Relaxed surfaces of Be2B2O5 (C2/c)

Miller indices refer to the conventional cell with roughly a = 12.3 Å, b = 4.5 Å, c = 7.6 Å, beta = 116.8°. A slab's termination, or an adsorbate's site, needn't be the most stable one. Unless it was free, the lattice is the bulk crystal's, which may come from another functional.

A (100) slab (12 B, 12 Be and 30 O atoms), relaxed in r2SCAN:
54
Lattice="4.452 0 0 0 7.6134 0 0 0 28.5371" pbc="T T F"
O 3.177 0.721 7.428
Be 1.629 0.773 7.465
Be 3.867 6.908 7.468
O 0.742 1.962 7.556
O 0.959 6.96 7.59
O 2.992 5.724 7.679
B 3.952 1.776 7.982
B 1.797 5.97 8.203
O 3.325 2.438 9.01
O 1.327 5.463 9.383
B 3.775 2.652 10.27
B 0.764 6.186 10.398
O 0.519 2.141 10.71
O 3.947 5.914 10.793
O 1.494 7.166 11.06
O 2.986 3.368 11.158
Be 0.723 0.829 11.736
Be 1.51 2.95 11.701
Be 2.952 6.756 11.722
Be 3.712 4.623 11.84
O 3.72 0.411 12.351
O 0.74 4.203 12.407
O 1.719 1.627 12.717
O 2.71 5.469 12.78
B 2.978 1.297 13.111
B 1.47 5.077 13.192
O 3.556 1.864 14.214
O 0.896 5.581 14.323
B 2.982 2.369 15.345
B 1.474 6.149 15.426
O 1.742 1.976 15.757
O 2.733 5.819 15.82
O 3.712 3.243 16.13
O 0.732 7.035 16.186
Be 0.74 2.822 16.698
Be 1.5 0.69 16.815
Be 2.942 4.495 16.836
Be 3.729 6.617 16.801
O 1.466 4.077 17.379
O 2.958 0.28 17.477
O 0.505 1.532 17.744
O 3.933 5.305 17.827
B 3.688 1.26 18.139
B 0.677 4.794 18.267
O 3.125 1.982 19.154
O 1.127 5.008 19.527
B 2.655 1.476 20.334
B 0.499 5.67 20.555
O 3.493 0.486 20.947
O 1.46 1.721 20.858
O 3.71 5.483 20.981
Be 0.585 0.538 21.069
O 1.275 6.724 21.11
Be 2.823 6.673 21.072
